Relaxed surfaces of RuSi2 (Cmce)

Miller indices refer to the conventional cell with roughly a = 10.1 Å, b = 8.1 Å, c = 8.2 Å. A slab's termination, or an adsorbate's site, needn't be the most stable one. Unless it was free, the lattice is the bulk crystal's, which may come from another functional.

A (110) slab (16 Ru and 32 Si atoms), relaxed in r2SCAN+rVV10:
48
Lattice="6.4663 0 0 0 8.1596 0 0 0 26.0718" pbc="T T F"
Si 6.348 1.796 7.445
Si 3.177 0.469 7.498
Si 3.511 4.54 7.688
Si 0.371 6.313 7.867
Ru 2.044 2.569 7.977
Ru 5.87 4.04 8.164
Ru 5.291 8.117 8.544
Si 4.335 2.246 8.743
Ru 2.671 6.618 8.708
Si 1.174 0.36 8.939
Si 1.48 4.551 9.257
Si 4.866 5.875 9.409
Si 2.325 2.247 10.353
Si 5.714 3.628 10.5
Si 5.982 7.694 10.815
Si 2.837 5.909 10.992
Ru 4.53 1.493 11.071
Ru 1.889 0.005 11.241
Ru 1.331 4.079 11.678
Si 0.378 1.829 11.906
Ru 5.148 5.572 11.862
Si 3.689 3.622 12.093
Si 3.966 7.7 12.438
Si 0.893 6.329 12.554
Si 4.833 1.831 13.518
Si 1.761 0.459 13.633
Si 2.038 4.538 13.979
Ru 0.578 2.587 14.209
Si 5.348 6.331 14.166
Ru 4.396 4.08 14.394
Ru 3.838 8.154 14.831
Ru 1.196 6.666 15.001
Si 2.889 2.25 15.08
Si 6.21 0.465 15.257
Si 0.012 4.532 15.572
Si 3.401 5.913 15.719
Si 0.86 2.285 16.663
Si 4.246 3.608 16.815
Si 4.552 7.8 17.133
Si 1.392 5.914 17.328
Ru 3.055 1.542 17.364
Ru 0.435 0.043 17.528
Ru 6.323 4.119 17.908
Ru 3.683 5.591 18.095
Si 5.356 1.846 18.204
Si 2.215 3.619 18.384
Si 5.845 6.364 18.627
Si 2.549 7.691 18.574

A (101) slab (32 Ru and 64 Si atoms), relaxed in r2SCAN+rVV10:
96
Lattice="8.0614 0 0 0 12.994 0 0 0 26.2128" pbc="T T F"
Si 7.585 3.331 7.534
Si 1.793 6.446 7.453
Si 0.476 9.827 7.534
Si 6.268 12.943 7.453
Si 3.605 3.674 7.715
Si 4.457 10.171 7.715
Si 1.788 0.498 7.982
Ru 5.532 2.159 8.001
Si 6.273 6.995 7.982
Ru 2.53 8.656 8.001
Ru 4.029 6.034 8.196
Ru 4.032 12.531 8.196
Ru 8.056 5.437 8.594
Ru 0.005 11.934 8.594
Si 5.803 4.516 8.73
Si 2.259 11.013 8.73
Ru 1.522 2.814 8.786
Ru 6.539 9.311 8.786
Si 7.693 1.329 8.973
Si 0.368 7.826 8.973
Si 3.592 1.644 9.297
Si 4.47 8.141 9.297
Si 2.224 5.021 9.499
Si 5.838 11.518 9.499
Si 5.81 2.478 10.381
Si 2.251 8.975 10.381
Si 4.441 5.91 10.548
Si 3.621 12.407 10.548
Si 0.394 6.155 10.867
Si 7.667 12.652 10.867
Si 2.22 3.016 11.092
Ru 6.525 4.695 11.102
Si 5.841 9.513 11.092
Ru 1.537 11.192 11.102
Ru 8.04 2.062 11.297
Ru 0.021 8.559 11.297
Ru 4.021 1.508 11.743
Ru 4.041 8.005 11.743
Si 1.79 0.539 11.946
Ru 2.501 5.367 11.937
Si 6.271 7.036 11.946
Ru 5.56 11.864 11.937
Si 4.431 3.905 12.16
Si 3.631 10.402 12.16
Si 0.397 4.163 12.486
Si 7.664 10.66 12.486
Si 6.253 1.107 12.644
Si 1.808 7.604 12.644
Si 6.253 5.021 13.568
Si 1.808 11.518 13.568
Si 0.397 1.965 13.727
Si 7.664 8.462 13.727
Si 4.431 2.223 14.052
Si 3.631 8.72 14.052
Ru 2.501 0.761 14.276
Si 1.79 5.589 14.266
Ru 5.56 7.258 14.276
Si 6.271 12.086 14.266
Ru 4.021 4.62 14.47
Ru 4.041 11.117 14.47
Ru 8.04 4.066 14.916
Ru 0.021 10.563 14.916
Ru 6.525 1.433 15.11
Si 2.22 3.112 15.12
Ru 1.537 7.93 15.11
Si 5.841 9.609 15.12
Si 7.667 6.47 15.346
Si 0.394 12.967 15.346
Si 4.441 0.218 15.665
Si 3.621 6.715 15.665
Si 5.81 3.65 15.832
Si 2.251 10.147 15.832
Si 2.224 1.107 16.714
Si 5.838 7.604 16.714
Si 3.592 4.484 16.916
Si 4.47 10.981 16.916
Si 7.693 4.799 17.24
Si 0.368 11.296 17.24
Ru 1.522 3.314 17.427
Ru 6.539 9.811 17.427
Si 5.803 1.613 17.483
Si 2.259 8.109 17.483
Ru 8.056 0.691 17.619
Ru 0.005 7.188 17.619
Ru 4.029 0.094 18.017
Ru 4.032 6.591 18.017
Ru 5.532 3.969 18.212
Si 1.788 5.63 18.231
Ru 2.53 10.466 18.212
Si 6.273 12.127 18.231
Si 3.605 2.455 18.498
Si 4.457 8.951 18.498
Si 7.585 2.798 18.679
Si 0.476 9.295 18.679
Si 6.268 6.179 18.76
Si 1.793 12.676 18.76

A (211) slab (48 Ru and 96 Si atoms), relaxed in r2SCAN+rVV10:
144
Lattice="11.4702 0 0 -0.1388 15.2908 0 0 0 24.8802" pbc="T T F"
Ru 0.004 1.673 7.338
Si 10.228 3.748 7.425
Si 1.279 3.77 7.409
Si 1.242 7.605 7.508
Ru 5.638 13.865 7.535
Si 1.9 0.188 7.604
Si 9.583 0.224 7.607
Si 4.308 7.585 7.554
Si 6.539 11.652 7.622
Si 10.451 11.726 7.645
Ru 11.335 13.943 7.56
Si 3.713 4.131 7.763
Si 7.562 4.165 7.798
Si 6.629 7.94 7.826
Si 10.364 8.004 7.793
Ru 4.999 9.848 7.822
Ru 0.523 9.892 7.792
Si 4.295 0.541 7.912
Si 1.507 12.179 7.915
Si 7.066 0.574 7.96
Ru 5.626 5.659 7.972
Ru 11.403 5.764 8.03
Si 3.945 12.102 7.992
Ru 5.656 2.629 8.141
Ru 8.486 11.465 9.1
Ru 2.775 8.372 9.249
Si 10.139 2.034 9.306
Si 1.255 2.061 9.328
Ru 8.494 8.368 9.279
Si 7.168 13.585 9.295
Si 9.733 13.617 9.266
Si 3.761 6.073 9.435
Si 7.548 6.099 9.382
Si 10.365 9.939 9.49
Si 6.631 9.95 9.51
Ru 9.244 4.29 9.624
Si 3.806 2.46 9.684
Si 7.517 2.454 9.659
Ru 2.069 4.329 9.684
Si 0.832 14.005 9.701
Si 4.593 14.008 9.673
Ru 2.842 0.24 9.944
Ru 8.57 0.264 9.94
Si 10.087 6.549 9.854
Si 1.181 6.585 9.88
Si 1.458 10.418 9.859
Si 4.023 10.398 9.911
Ru 2.719 12.517 10.148
Ru 5.671 5.896 10.951
Si 4.336 8.024 11.117
Si 6.889 8.036 11.145
Ru 5.676 2.864 11.212
Ru 11.391 2.868 11.237
Si 7.163 11.83 11.207
Si 9.755 11.874 11.21
Si 0.945 0.622 11.401
Si 4.738 0.61 11.385
Si 3.784 4.402 11.405
Si 7.561 4.395 11.401
Si 1.754 8.5 11.521
Si 9.439 8.506 11.544
Ru 6.303 14.089 11.523
Ru 10.571 14.13 11.548
Si 0.805 12.299 11.631
Si 4.593 12.293 11.625
Ru 11.33 10.046 11.727
Si 7.268 1.075 11.802
Si 9.815 1.103 11.828
Si 1.176 4.884 11.84
Si 10.085 4.87 11.8
Ru 5.597 10.033 11.756
Ru 11.329 7.013 11.95
Ru 2.835 0.397 12.93
Si 1.518 2.526 13.04
Si 4.079 2.54 13.08
Si 4.35 6.307 13.053
Si 6.897 6.334 13.078
Ru 8.428 12.667 13.124
Si 1.75 10.401 13.249
Ru 2.695 12.655 13.153
Ru 3.455 8.57 13.332
Si 9.433 10.407 13.255
Si 4.586 14.194 13.336
Ru 7.723 8.612 13.358
Si 0.801 14.201 13.359
Si 6.603 3.014 13.479
Si 10.38 3.007 13.475
Si 1.749 6.787 13.479
Si 9.426 6.8 13.495
Ru 2.773 4.541 13.643
Ru 8.488 4.546 13.668
Si 4.271 10.826 13.671
Si 6.862 10.87 13.674
Si 7.136 14.665 13.735
Si 9.69 14.676 13.763
Ru 8.493 1.513 13.929
Ru 11.307 10.183 14.732
Ru 5.595 7.146 14.941
Ru 11.322 7.17 14.936
Si 1.513 0.825 15
Si 4.078 0.86 15.026
Si 1.098 12.282 15.021
Si 10.002 12.302 14.969
Ru 0.625 3.081 15.196
Si 6.647 4.956 15.221
Si 10.358 4.95 15.196
Si 1.723 8.695 15.179
Si 9.433 8.693 15.207
Ru 4.92 3.12 15.256
Si 10.403 1.337 15.445
Si 3.661 12.762 15.391
Si 7.395 12.75 15.37
Si 6.616 1.31 15.498
Si 1.439 5.348 15.553
Si 4.026 5.376 15.574
Si 4.292 9.083 15.614
Si 6.857 9.116 15.585
Ru 5.531 14.333 15.601
Ru 11.25 14.328 15.631
Ru 5.539 11.235 15.781
Ru 8.508 4.781 16.739
Ru 2.761 1.646 16.85
Ru 8.538 1.751 16.908
Si 7.098 6.835 16.92
Si 10.08 10.598 16.888
Si 9.869 6.869 16.968
Si 1.048 10.522 16.965
Si 6.602 3.245 17.082
Si 10.451 3.279 17.117
Ru 2.032 12.809 17.088
Ru 9.026 12.853 17.058
Si 3.661 14.697 17.087
Si 7.396 14.761 17.054
Si 3.574 10.974 17.235
Si 0.794 7.222 17.276
Si 4.581 7.186 17.273
Ru 2.691 8.758 17.32
Ru 8.388 8.836 17.345
Si 7.486 11.049 17.258
Si 9.717 15.116 17.326
Si 1.313 15.096 17.373
Si 1.415 3.639 17.472
Si 3.936 3.662 17.455
Ru 2.69 5.737 17.542

A (001) slab (16 Ru and 32 Si atoms), relaxed in r2SCAN+rVV10 with the first 21 atoms held:
48
Lattice="6.4663 0 0 -1.4413 6.3036 0 0 0 29.7081" pbc="T T F"
Ru 4.21 1.799 11.749
Ru 0.815 4.505 11.749
Si 4.917 4.095 12.209
Si 2.896 5.706 12.209
Ru 1.566 1.965 13.24
Si 5.72 1.122 13.582
Si -0.181 5.826 13.582
Si 3.773 2.674 13.997
Si 1.766 4.274 13.997
Ru 4.079 5.116 14.339
Si 2.404 0.943 15.37
Si 0.384 2.554 15.37
Ru 4.769 1.353 15.829
Ru 0.256 4.951 15.829
Si 4.641 3.75 16.288
Si 2.621 5.36 16.288
Ru 0.946 1.187 17.319
Si 3.259 2.03 17.661
Si 1.252 3.629 17.661
Si 5.206 0.478 18.076
Si -0.695 5.182 18.076
Si 2.521 0.907 7.346
Si 0.322 2.659 7.346
Ru 4.755 1.436 7.754
Ru 0.34 4.956 7.754
Si 4.588 3.821 8.087
Si 2.703 5.324 8.087
Ru 0.947 1.188 9.171
Si 3.273 2.061 9.504
Si 1.279 3.65 9.504
Si 5.208 0.484 9.895
Si -0.689 5.184 9.895
Ru 3.47 4.353 10.285
Si 2.128 0.598 11.295
Si 0.109 2.207 11.295
Ru 3.468 4.351 18.408
Si 2.109 0.575 19.473
Si 0.09 2.184 19.473
Ru 4.178 1.799 19.887
Ru 0.823 4.474 19.887
Si 4.927 4.112 20.37
Si 2.91 5.72 20.37
Ru 1.51 1.894 21.365
Si 5.705 1.169 21.79
Si -0.132 5.822 21.79
Si 3.745 2.693 22.118
Si 1.791 4.251 22.118
Ru 4.071 5.107 22.378

A (110) slab (24 Ru and 48 Si atoms), relaxed in r2SCAN+rVV10 with the first 30 atoms held:
72
Lattice="6.4663 0 0 0 8.1596 0 0 0 32.3754" pbc="T T F"
Si 3.692 3.62 12.093
Si 3.967 7.7 12.438
Si 0.89 6.327 12.558
Si 4.836 1.832 13.514
Si 1.759 0.459 13.634
Si 2.034 4.539 13.979
Ru 0.576 2.589 14.223
Si 5.35 6.327 14.158
Ru 4.399 4.08 14.389
Ru 3.84 0 14.835
Ru 1.196 6.669 15.001
Si 2.889 2.247 15.066
Si 6.205 0.459 15.244
Si 0.014 4.539 15.59
Si 3.403 5.912 15.71
Si 0.882 2.247 16.665
Si 4.271 3.62 16.786
Si 4.547 7.7 17.131
Si 1.396 5.912 17.31
Ru 3.089 1.49 17.375
Ru 0.445 0 17.541
Ru 6.352 4.08 17.987
Si 5.402 1.832 18.218
Ru 3.709 5.57 18.152
Si 2.251 3.62 18.396
Si 2.526 7.7 18.742
Si 5.915 6.327 18.862
Si 3.395 1.832 19.817
Si 0.318 0.459 19.937
Si 0.593 4.539 20.283
Si 6.348 1.796 7.444
Si 3.177 0.469 7.498
Si 3.511 4.541 7.688
Si 0.37 6.315 7.867
Ru 2.044 2.569 7.979
Ru 5.87 4.041 8.164
Ru 5.291 8.118 8.545
Si 4.335 2.246 8.743
Ru 2.67 6.619 8.71
Si 1.175 0.361 8.94
Si 1.481 4.552 9.257
Si 4.865 5.875 9.407
Si 2.327 2.247 10.353
Si 5.716 3.627 10.498
Si 5.984 7.693 10.813
Si 2.836 5.909 10.993
Ru 4.533 1.493 11.073
Ru 1.888 0.007 11.244
Ru 1.331 4.077 11.681
Si 0.382 1.83 11.908
Ru 5.148 5.57 11.861
Ru 5.603 2.589 20.514
Si 3.903 6.329 20.467
Ru 2.954 4.082 20.695
Ru 2.397 8.153 21.132
Ru 6.218 6.666 21.302
Si 1.449 2.25 21.382
Si 4.768 0.467 21.562
Si 5.036 4.532 21.877
Si 1.958 5.912 22.023
Si 5.886 2.284 22.968
Si 2.804 3.608 23.118
Si 3.111 7.799 23.436
Si 6.416 5.914 23.633
Ru 1.615 1.541 23.666
Ru 5.46 0.042 23.83
Ru 4.881 4.119 24.211
Ru 2.241 5.591 24.397
Si 3.915 1.845 24.508
Si 0.774 3.619 24.687
Si 4.403 6.363 24.931
Si 1.109 7.691 24.877
